Relaxed surfaces of ZnNi2O3 (P-3m1)

Miller indices refer to the conventional cell with roughly a = 3.0 Å, c = 7.3 Å. A slab's termination, or an adsorbate's site, needn't be the most stable one. Unless it was free, the lattice is the bulk crystal's, which may come from another functional.

A (10-12) slab (10 Ni, 15 O and 5 Zn atoms), relaxed in r2SCAN:
30
Lattice="2.9741 0 0 0 8.8976 0 0 0 22.4183" pbc="T T F"
O 1.487 1.46 7.042
Ni 0 2.931 7.042
O 1.487 4.422 6.99
Zn 0 5.931 7.02
O 1.487 7.416 7.02
Ni 0 8.895 7.06
Ni 1.487 1.441 9.098
O 0 2.912 9.085
Zn 1.487 4.436 9.087
O 0 5.939 9.149
Ni 1.487 7.399 9.11
O 0 8.864 9.109
O 1.487 1.428 11.195
Zn 0 2.933 11.209
O 1.487 4.438 11.223
Ni 0 5.916 11.219
O 1.487 7.382 11.209
Ni 0 8.847 11.199
Zn 1.487 1.43 13.332
O 0 2.954 13.334
Ni 1.487 4.425 13.32
O 0 5.9 13.309
Ni 1.487 7.365 13.308
O 0 8.825 13.27
O 1.487 1.445 15.428
Ni 0 2.935 15.377
O 1.487 4.406 15.377
Ni 0 5.868 15.358
O 1.487 7.348 15.398
Zn 0 8.833 15.398
